Relaxed crystal structures

Ba6PbSn2 (P-62m), relaxed in r2SCAN+rVV10:
{"group": "P-62m", "cell": {"a": 9.164, "c": 5.406}, "sites": [["Ba", "3f", 0.2587, 0, 0], ["Ba", "3g", 0.5824, 0, 0.5], ["Sn", "2c", "1/3", "2/3", 0], ["Pb", "1b", 0, 0, 0.5]]}

Cs4Sn5 (I4), relaxed in r2SCAN+rVV10:
{"group": "I4", "cell": {"a": 12.835, "c": 6.397}, "sites": [["Sn", "2a", 0, 0, 0.37], ["Sn", "8c", 0.15, 0.0567, 0.0278], ["Cs", "8c", 0.0984, 0.2605, 0.5437]]}

RbBa5Sn2Bi (Amm2), relaxed in r2SCAN+rVV10:
{"group": "Amm2", "cell": {"a": 5.344, "b": 15.93, "c": 9.371}, "sites": [["Bi", "2b", 0.5, 0, 0.99], ["Rb", "2a", 0, 0, 0.2597], ["Ba", "4d", 0, 0.13, 0.8751], ["Ba", "2b", 0.5, 0, 0.5812], ["Ba", "4e", 0.5, 0.2946, 0.7152], ["Sn", "4d", 0, 0.3286, 0.015]]}

Ba3HgSn2 (Pmn21), relaxed in r2SCAN+rVV10:
{"group": "Pmn2_1", "cell": {"a": 5.089, "b": 8.504, "c": 10.674}, "sites": [["Ba", "2a", 0, 0.7774, 0.682], ["Ba", "2a", 0, 0.2318, 0.7868], ["Ba", "2a", 0, 0.4163, 0.4351], ["Hg", "2a", 0, 0.8551, 0.0212], ["Sn", "2a", 0, 0.0104, 0.4157], ["Sn", "2a", 0, 0.5207, 0.1282]]}
